Relaxed structures from a DFT study of the aqueous cleavage of the Ti-N bond of Ti(NH2)3-NHTi(NH2)3 (a cluster model of a nitrogen-rich nitride of Ti) by H3PO4; 3 further explicit waters

They can include metastable forms and fragments. Learned potentials proposed many of the starting structures.

The reactants' complex (22 H, 7 N, 7 O, 1 P and 2 Ti atoms, singlet), relaxed in B3LYP-D4 in a continuum of water:
39
pbc="F F F"
N 0.223 -0.213 4.423
Ti 0.469 0.35 2.61
N -1.675 0.457 2.156
N 2.573 -0.351 2.528
N 0.517 -0.589 0.634
Ti 1.461 0.294 -0.962
N 0.482 2.148 -0.432
N 1.589 -1.657 -1.913
N 0.894 0.927 -2.962
O -1.953 0.629 -2.838
P -2.545 0.397 -1.458
O -2.323 1.549 -0.481
O -4.166 0.327 -1.759
O -2.152 -0.948 -0.84
O 3.033 0.57 -0.59
O -1.079 -2.764 -2.414
O 0.788 1.981 2.588
H 0.033 -1.178 4.701
H 0.278 0.371 5.258
H -1.405 -2.607 -3.312
H -1.902 0.859 1.227
H 3.037 -0.074 1.657
H 3.113 0.048 3.3
H 0.939 -1.51 0.796
H 0.696 2.38 0.548
H -0.551 2.041 -0.492
H 0.664 -2.05 -2.168
H 2.161 -1.647 -2.762
H -0.145 0.833 -3.013
H 1.12 1.905 -3.16
H 1.295 0.376 -3.725
H -4.681 0.174 -0.951
H 2.663 -1.367 2.605
H -2.121 -0.463 2.194
H -0.435 -0.782 0.28
H 0.752 2.95 -1.006
H -1.531 -2.067 -1.849
H -2.144 1.032 2.859
H 2.03 -2.331 -1.28

The products' complex (22 H, 7 N, 7 O, 1 P and 2 Ti atoms, singlet), relaxed in B3LYP-D4 in a continuum of water:
39
pbc="F F F"
N -3.364 -2.589 -0.143
Ti -2.368 -0.794 0.679
N -1.657 1.258 0.944
N -4.264 0.425 -0.257
N -1.753 -0.561 -1.449
Ti 2.915 -0.241 -0.059
N 1.538 -0.055 1.619
N 4.566 0.146 -1.472
N 4.324 0.701 1.365
O 1.585 -0.147 -1.437
P 1.391 1.454 -1.634
O 1.852 1.843 -3.025
O -0.07 1.797 -1.362
O 2.348 1.934 -0.507
O 3.233 -1.864 0.143
O -3.388 -0.851 2.264
O -0.937 -1.523 1.14
H -4.245 -2.402 -0.629
H -3.585 -3.24 0.616
H -1.155 0.278 -1.555
H -1.159 1.346 1.833
H -4.959 -0.172 -0.712
H -3.99 1.12 -0.957
H -1.184 -1.357 -1.746
H 1.914 -0.434 2.491
H 0.662 -0.575 1.429
H 5.454 -0.282 -1.196
H 4.739 1.145 -1.605
H 4.203 1.718 1.352
H 5.309 0.519 1.154
H 4.183 0.401 2.334
H -2.771 -3.102 -0.801
H -4.769 0.941 0.469
H -0.995 1.529 0.19
H -2.516 -0.479 -2.123
H 1.283 0.918 1.799
H -4.3 -0.526 2.283
H -2.402 1.958 0.959
H 4.332 -0.236 -2.392

An intermediate (22 H, 7 N, 7 O, 1 P and 2 Ti atoms, singlet), relaxed in B3LYP-D4 in a continuum of water:
39
pbc="F F F"
N -2.288 -0.615 -3.801
Ti -1.629 -0.385 -2.034
N -1.445 -2.537 -1.564
N -1.122 1.749 -2.201
N 0.432 -0.482 -1.4
Ti 0.884 -0.682 0.66
N 1.943 -0.535 2.6
N 1.889 1.471 0.311
N 2.937 -1.315 0.025
O -1.325 2.124 2.978
P -1.335 1.694 1.528
O -2.861 1.334 1.172
O -0.808 2.714 0.54
O -0.581 0.332 1.352
O 0.352 -2.259 0.834
O 0.113 0.644 4.682
O -2.927 -0.106 -1.002
H -3.26 -0.571 -4.109
H -1.687 -0.818 -4.603
H -0.451 1.179 4.059
H -0.913 -3.059 -2.265
H -0.314 1.958 -2.793
H -1.911 2.267 -2.593
H 0.82 -1.307 -1.869
H 2.765 0.074 2.592
H 1.311 -0.167 3.329
H 2.477 1.818 1.072
H 2.436 1.581 -0.545
H 3.273 -2.098 0.592
H 3.641 -0.576 0.097
H 2.956 -1.638 -0.946
H -2.932 0.789 0.323
H -0.939 2.146 -1.261
H -0.962 -2.662 -0.663
H 0.949 0.307 -1.794
H 2.264 -1.45 2.926
H -0.476 -0.045 5.023
H -2.361 -2.986 -1.497
H 1.086 2.111 0.248

A reactant or product on its own (8 H, 3 N, 4 O, 1 P and 1 Ti atoms, singlet), relaxed in B3LYP-D4 in a continuum of water:
17
pbc="F F F"
N -2.428 0.251 0.725
Ti -0.64 0.482 0.293
N -0.57 0.459 -1.823
N -0.011 2.168 0.745
O 0.418 -0.912 0.75
P 1.966 -1.37 0.668
O 2.387 -1.814 2.032
O 1.887 -2.64 -0.334
O 2.742 -0.32 -0.058
H -2.869 -0.634 0.987
H -3.105 1.018 0.751
H -1.146 1.195 -2.246
H 0.389 0.599 -2.162
H -0.601 2.99 0.899
H 0.975 2.396 0.899
H 1.501 -3.432 0.077
H -0.897 -0.435 -2.205
